Relaxed structures: LiIrS2

In LiIrS2, every Li atom was replaced by Na or K. Each began in the structure of LiIrS2, and the atoms and the lattice relaxed within its symmetry.

LiIrS2 (P-3m1), relaxed in WC (GPAW):
{"group": "P-3m1", "cell": {"a": 3.612, "c": 5.57}, "sites": [["Ir", "1b", 0, 0, 0.5], ["Li", "1a", 0, 0, 0], ["S", "2d", "1/3", "2/3", 0.2923]]}

LiIrS2 (P-3m1), relaxed in mBEEF (VASP):
{"group": "P-3m1", "cell": {"a": 3.6, "c": 5.514}, "sites": [["Ir", "1b", 0, 0, 0.5], ["Li", "1a", 0, 0, 0], ["S", "2d", "1/3", "2/3", 0.2917]]}

NaIrS2 (P-3m1), relaxed in WC (GPAW):
{"group": "P-3m1", "cell": {"a": 3.635, "c": 6.253}, "sites": [["Ir", "1b", 0, 0, 0.5], ["Na", "1a", 0, 0, 0], ["S", "2d", "1/3", "2/3", 0.3176]]}

NaIrS2 (P-3m1), relaxed in mBEEF (VASP):
{"group": "P-3m1", "cell": {"a": 3.617, "c": 6.19}, "sites": [["Ir", "1b", 0, 0, 0.5], ["Na", "1a", 0, 0, 0], ["S", "2d", "1/3", "2/3", 0.3159]]}

KIrS2 (P-3m1), relaxed in WC (GPAW):
{"group": "P-3m1", "cell": {"a": 3.677, "c": 6.828}, "sites": [["Ir", "1b", 0, 0, 0.5], ["K", "1a", 0, 0, 0], ["S", "2d", "1/3", "2/3", 0.3368]]}

KIrS2 (P-3m1), relaxed in mBEEF (VASP):
{"group": "P-3m1", "cell": {"a": 3.671, "c": 6.94}, "sites": [["Ir", "1b", 0, 0, 0.5], ["K", "1a", 0, 0, 0], ["S", "2d", "1/3", "2/3", 0.34]]}
